Relaxed structures from a DFT study of these cases:
- the reaction O-H* + MoF6 → O-MoF5* + HF at a full inhibitor layer of (dimethylamino)trimethylsilane (bound by SiMe3(NMe2) + H* → SiC3H9* + C2H7N; 2.7 per nm²), less one molecule per cell, on amorphous Al2O3 with 7.2 OH per nm²
- MoF6 adsorbed on a full inhibitor layer of (dimethylamino)trimethylsilane (bound by SiMe3(NMe2) + H* → SiC3H9* + C2H7N; 2.7 per nm²), less one molecule per cell, on amorphous Al2O3 with 7.2 OH per nm²
- the reaction O-[C3H9Si]* + MoF6 → O-MoF5* + [C3H9Si]F at a full inhibitor layer of (dimethylamino)trimethylsilane (bound by SiMe3(NMe2) + H* → SiC3H9* + C2H7N; 2.7 per nm²), less one molecule per cell, on amorphous Al2O3 with 7.2 OH per nm²
- MoF6 adsorbed on a full inhibitor layer of (dimethylamino)trimethylsilane (bound by SiMe3(NMe2) + H* → SiC3H9* + C2H7N; 2.7 per nm²) on amorphous Al2O3 with 7.2 OH per nm²
- the reaction O-[C3H9Si]* + MoF6 → O-MoF5* + [C3H9Si]F at a full inhibitor layer of (dimethylamino)trimethylsilane (bound by SiMe3(NMe2) + H* → SiC3H9* + C2H7N; 2.7 per nm²) on amorphous Al2O3 with 7.2 OH per nm²
- the reaction MoF6 → MoF5* + F* at a full inhibitor layer of (dimethylamino)trimethylsilane (bound by SiMe3(NMe2) + H* → SiC3H9* + C2H7N; 2.7 per nm²) on amorphous Al2O3 with 7.2 OH per nm²

They can include metastable forms and reference structures, such as a clean host or a free molecule. Learned potentials proposed many of the starting structures, and made any amorphous part.

A slab (Al36C6H30O61Si2), relaxed in r2SCAN+rVV10 with the first 52 atoms held:
135
Lattice="10.3634 0 0 -0.0736 10.699 0 0 0 27.5" pbc="T T F"
H 0.559 4.656 6
H 9.607 0.713 6.199
H 5.632 10.403 6.731
O 0.467 5.129 6.829
O 9.748 10.666 6.761
H 9.216 6.821 7.071
O 5.081 10.394 7.52
H 5.85 3.325 7.611
H 1.074 0.032 7.696
O 8.667 6.339 7.703
O 9.895 2.857 7.856
O 7.309 9.059 7.923
O 7.394 1.112 8.008
O 5.21 2.731 8.013
O 2.407 3.369 8.13
Al 9.449 4.684 8.081
Al 1.776 5.05 8.104
O 2.843 6.349 8.106
Al 8.641 10.293 8.097
O 1.708 0.529 8.281
Al 1.059 2.227 8.485
Al 5.694 1.061 8.626
O 7.882 4.029 8.639
O 9.609 8.793 8.656
Al 8.473 2.212 8.85
Al 5.698 9.097 8.78
Al 8.071 7.672 8.858
O 3.776 9.044 9.201
Al 3.864 3.176 9.336
O 0.419 4.942 9.326
O 9.387 0.712 9.424
Al 3.141 7.388 9.432
O 4.031 1.361 9.509
O 6.329 7.542 9.528
Al 2.936 10.63 9.5
O 5.972 10.427 9.972
Al 6.879 4.149 10.114
O 0.801 2.328 10.245
O 5.134 4.168 10.174
Al 10.305 8.272 10.16
O 1.593 7.613 10.329
O 9.011 7.104 10.36
O 7.605 2.534 10.503
O 2.728 4.054 10.619
Al 0.226 0.58 10.739
O 4.096 6.629 10.674
Al 0.954 4.024 10.781
O 1.936 10.629 10.955
O 7.274 5.504 11.122
Al 5.875 6.843 11.183
O 9.971 9.604 11.252
Al 4.009 4.947 11.604
Al 5.878 10.122 11.641
Al 8.893 5.927 11.702
O 10.065 4.55 11.953
Al 8.007 1.817 12.091
Al 1.993 7.276 12.082
O 9.727 1.312 12.204
O 6.37 8.455 12.197
O 4.379 10.545 12.5
O 6.869 0.559 12.579
O 2.479 5.65 12.568
O 5.236 5.975 12.621
O 0.281 7.435 12.668
Al 2.546 10.395 12.687
O 4.496 3.598 12.802
Al 10.098 9.138 12.902
O 2.746 8.53 13.072
O 7.608 3.122 13.176
O 2.299 1.438 13.298
O 8.623 5.927 13.508
O 0.889 10.236 13.527
Al 0.374 1.221 13.717
Al 3.507 2.546 13.788
Al 6.013 3.342 13.807
Al 9.698 4.341 13.825
Al 7.072 8.522 13.878
Al 5.357 0.234 14.039
O 8.823 8.612 13.962
Al 2.26 5.394 14.303
Al 5.143 6.158 14.324
O 0.22 2.885 14.362
Al 9.958 7.045 14.448
O 5.058 1.913 14.497
O 0.556 5.521 14.534
H 1.622 3.335 14.834
O 2.582 3.709 14.792
O 6.502 7.154 14.806
O 6.623 10.005 14.79
O 6.037 4.726 14.928
O 3.499 6.552 14.88
Al 2.851 8.343 14.946
O 3.888 9.999 14.909
O 9.428 0.836 14.952
Al 7.653 5.624 15.091
O 0.988 8.043 15.188
O 8.651 4.154 15.354
Al 8.036 10.662 15.701
Al 9.27 2.514 15.783
O 8.86 6.751 15.94
H 3.905 10.076 15.879
H 0.819 8.371 16.082
O 7.644 1.61 16.329
H 8.538 7.605 16.291
O 3.059 8.602 16.692
O 8.403 9.441 16.858
H 0.983 5.504 17.031
H 7.09 1.865 17.067
O 10.221 2.561 17.218
H 2.926 7.878 17.305
H 2.388 4.476 17.391
C 1.471 4.904 17.804
H 8.668 5.009 18.282
H 0.064 7.641 18.292
Si 0.294 3.572 18.41
H 0.683 9.298 18.447
Si 8.564 9.249 18.485
H 1.751 5.57 18.627
H 7.437 7.037 18.579
H 6.278 8.356 18.777
C 10.284 8.598 18.804
H 8.996 0.962 18.9
C 7.282 8.013 19.044
C 9.137 4.434 19.086
C 8.365 0.186 19.341
H 7.321 0.504 19.263
H 2.005 2.054 19.357
H 8.404 3.72 19.47
C 1.147 2.599 19.759
H 9.375 5.132 19.893
H 0.104 8.424 19.867
H 7.307 7.863 20.126
H 0.477 1.867 20.215
H 8.601 0.122 20.407
H 1.513 3.256 20.553

A slab (Al36C6F6H30MoO61Si2), relaxed in r2SCAN+rVV10 with the first 52 atoms held:
142
Lattice="10.3634 0 0 -0.0736 10.699 0 0 0 27.5" pbc="T T F"
H 0.559 4.656 6
H 9.607 0.713 6.199
H 5.632 10.403 6.731
O 0.467 5.129 6.829
O 9.748 10.666 6.761
H 9.216 6.821 7.071
O 5.081 10.394 7.52
H 5.85 3.325 7.611
H 1.074 0.032 7.696
O 8.667 6.339 7.703
O 9.895 2.857 7.856
O 7.309 9.059 7.923
O 7.394 1.112 8.008
O 5.21 2.731 8.013
O 2.407 3.369 8.13
Al 9.449 4.684 8.081
Al 1.776 5.05 8.104
O 2.843 6.349 8.106
Al 8.641 10.293 8.097
O 1.708 0.529 8.281
Al 1.059 2.227 8.485
Al 5.694 1.061 8.626
O 7.882 4.029 8.639
O 9.609 8.793 8.656
Al 8.473 2.212 8.85
Al 5.698 9.097 8.78
Al 8.071 7.672 8.858
O 3.776 9.044 9.201
Al 3.864 3.176 9.336
O 0.419 4.942 9.326
O 9.387 0.712 9.424
Al 3.141 7.388 9.432
O 4.031 1.361 9.509
O 6.329 7.542 9.528
Al 2.936 10.63 9.5
O 5.972 10.427 9.972
Al 6.879 4.149 10.114
O 0.801 2.328 10.245
O 5.134 4.168 10.174
Al 10.305 8.272 10.16
O 1.593 7.613 10.329
O 9.011 7.104 10.36
O 7.605 2.534 10.503
O 2.728 4.054 10.619
Al 0.226 0.58 10.739
O 4.096 6.629 10.674
Al 0.954 4.024 10.781
O 1.936 10.629 10.955
O 7.274 5.504 11.122
Al 5.875 6.843 11.183
O 9.971 9.604 11.252
Al 4.009 4.947 11.604
Al 5.889 10.113 11.628
Al 8.891 5.933 11.702
O 10.083 4.585 11.965
Al 8.022 1.802 12.1
Al 1.997 7.292 12.089
O 9.733 1.289 12.209
O 6.372 8.442 12.172
O 4.382 10.553 12.439
O 6.87 0.546 12.578
O 2.469 5.648 12.579
O 5.237 5.97 12.622
O 0.293 7.475 12.714
Al 2.556 10.419 12.701
O 4.492 3.595 12.772
Al 10.086 9.185 12.911
O 2.77 8.538 13.064
O 2.263 1.528 13.171
O 7.601 3.047 13.266
O 8.644 5.948 13.519
O 0.909 10.249 13.53
Al 0.414 1.233 13.755
Al 3.476 2.57 13.752
Al 5.982 3.356 13.803
Al 9.746 4.415 13.849
Al 7.052 8.518 13.846
Al 5.307 0.266 13.978
O 8.801 8.658 13.974
O 0.041 2.873 14.321
Al 2.275 5.45 14.318
Al 5.13 6.167 14.326
O 5.018 1.927 14.485
Al 9.981 7.097 14.477
O 0.58 5.55 14.602
O 6.502 7.158 14.786
O 6.487 9.962 14.75
O 3.663 10.196 14.779
O 9.295 0.767 14.873
O 2.83 3.835 14.872
O 6.034 4.737 14.924
O 3.505 6.614 14.863
Al 2.855 8.404 14.946
Al 7.641 5.672 15.098
O 1.013 8.078 15.229
O 8.635 4.219 15.409
Al 9.007 2.487 15.475
H 3.427 10.626 15.615
Al 7.904 10.624 15.647
F 1.544 1.131 15.652
H 2.496 3.556 15.744
O 8.858 6.806 15.94
O 7.501 1.63 16.183
H 0.971 8.13 16.196
H 8.538 7.647 16.317
H 6.778 1.954 16.722
O 3.154 8.458 16.679
O 8.121 9.48 16.918
O 10.093 2.189 17.061
H 3.223 9.263 17.193
H 0.715 5.947 17.294
F 2.204 2.993 17.35
H 5.479 7.762 17.439
Mo 1.205 1.406 17.535
F 2.954 0.598 17.569
F 0.48 10.385 17.554
H 5.502 0.118 17.774
H 6.907 6.8 17.888
C 0.947 6.476 18.223
H 0.455 7.453 18.177
C 6.285 7.653 18.171
H 2.022 6.657 18.268
Si 7.279 9.227 18.312
H 8.737 4.633 18.407
C 6.101 10.65 18.621
H 6.708 0.881 18.838
H 5.82 7.405 19.13
F 1.124 1.476 19.349
C 8.891 5.022 19.418
H 8.229 5.881 19.55
H 9.232 8.331 19.529
H 5.461 10.439 19.482
F 1.144 4.118 19.699
Si 0.308 5.498 19.662
C 8.499 9.117 19.718
H 9.051 10.053 19.84
H 8.586 4.255 20.134
H 8.004 8.892 20.666
C 0.602 6.332 21.295
H 0.106 7.304 21.345
H 1.67 6.494 21.457
H 0.227 5.722 22.12

A slab (Al36C3F5H21MoO61Si), relaxed in r2SCAN+rVV10 with the first 52 atoms held:
128
Lattice="10.3634 0 0 -0.0736 10.699 0 0 0 27.5" pbc="T T F"
H 0.559 4.656 6
H 9.607 0.713 6.199
H 5.632 10.403 6.731
O 0.467 5.129 6.829
O 9.748 10.666 6.761
H 9.216 6.821 7.071
O 5.081 10.394 7.52
H 5.85 3.325 7.611
H 1.074 0.032 7.696
O 8.667 6.339 7.703
O 9.895 2.857 7.856
O 7.309 9.059 7.923
O 7.394 1.112 8.008
O 5.21 2.731 8.013
O 2.407 3.369 8.13
Al 9.449 4.684 8.081
Al 1.776 5.05 8.104
O 2.843 6.349 8.106
Al 8.641 10.293 8.097
O 1.708 0.529 8.281
Al 1.059 2.227 8.485
Al 5.694 1.061 8.626
O 7.882 4.029 8.639
O 9.609 8.793 8.656
Al 8.473 2.212 8.85
Al 5.698 9.097 8.78
Al 8.071 7.672 8.858
O 3.776 9.044 9.201
Al 3.864 3.176 9.336
O 0.419 4.942 9.326
O 9.387 0.712 9.424
Al 3.141 7.388 9.432
O 4.031 1.361 9.509
O 6.329 7.542 9.528
Al 2.936 10.63 9.5
O 5.972 10.427 9.972
Al 6.879 4.149 10.114
O 0.801 2.328 10.245
O 5.134 4.168 10.174
Al 10.305 8.272 10.16
O 1.593 7.613 10.329
O 9.011 7.104 10.36
O 7.605 2.534 10.503
O 2.728 4.054 10.619
Al 0.226 0.58 10.739
O 4.096 6.629 10.674
Al 0.954 4.024 10.781
O 1.936 10.629 10.955
O 7.274 5.504 11.122
Al 5.875 6.843 11.183
O 9.971 9.604 11.252
Al 4.009 4.947 11.604
Al 5.884 10.111 11.628
Al 8.892 5.933 11.702
O 10.084 4.584 11.964
Al 8.017 1.797 12.098
Al 1.997 7.295 12.091
O 9.73 1.291 12.202
O 6.367 8.441 12.172
O 4.38 10.552 12.447
O 6.87 0.539 12.578
O 2.474 5.652 12.58
O 5.236 5.969 12.622
O 0.293 7.473 12.711
Al 2.554 10.418 12.702
O 4.495 3.59 12.767
Al 10.088 9.182 12.911
O 2.765 8.542 13.07
O 2.263 1.522 13.186
O 7.597 3.034 13.271
O 8.645 5.95 13.516
O 0.907 10.253 13.531
Al 0.407 1.235 13.742
Al 3.477 2.571 13.754
Al 5.98 3.355 13.805
Al 9.753 4.418 13.849
Al 7.052 8.517 13.844
Al 5.313 0.264 13.984
O 8.799 8.66 13.97
O 0.047 2.872 14.315
Al 2.279 5.456 14.318
Al 5.13 6.17 14.327
O 5.017 1.926 14.487
Al 9.979 7.093 14.476
O 0.585 5.551 14.597
O 6.502 7.158 14.786
O 6.494 9.959 14.756
O 3.68 10.181 14.799
O 9.302 0.767 14.866
O 2.838 3.842 14.865
O 6.032 4.738 14.923
O 3.506 6.625 14.868
Al 2.842 8.41 14.961
Al 7.643 5.672 15.099
O 0.996 8.082 15.224
O 8.633 4.217 15.394
Al 8.999 2.487 15.46
H 3.435 10.618 15.628
Al 7.92 10.612 15.646
F 1.568 1.126 15.726
H 2.51 3.576 15.746
O 8.864 6.802 15.936
O 7.506 1.616 16.183
H 0.946 8.193 16.185
H 8.547 7.646 16.31
H 6.792 1.935 16.737
O 3.051 8.478 16.705
O 8.176 9.464 16.903
O 10.085 2.226 17.039
H 3.238 9.249 17.238
F 2.176 3.116 17.325
H 5.721 7.571 17.459
Mo 1.206 1.508 17.577
F 2.951 0.72 17.686
F 0.485 10.507 17.806
H 5.486 10.661 17.811
H 7.171 6.703 18.027
C 6.496 7.54 18.231
Si 7.41 9.166 18.335
C 6.161 10.525 18.662
H 6.717 0.784 18.879
H 5.998 7.326 19.18
F 1.13 1.854 19.368
H 9.503 8.43 19.418
H 5.527 10.284 19.519
C 8.687 9.106 19.69
H 9.132 10.087 19.872
H 8.256 8.753 20.629
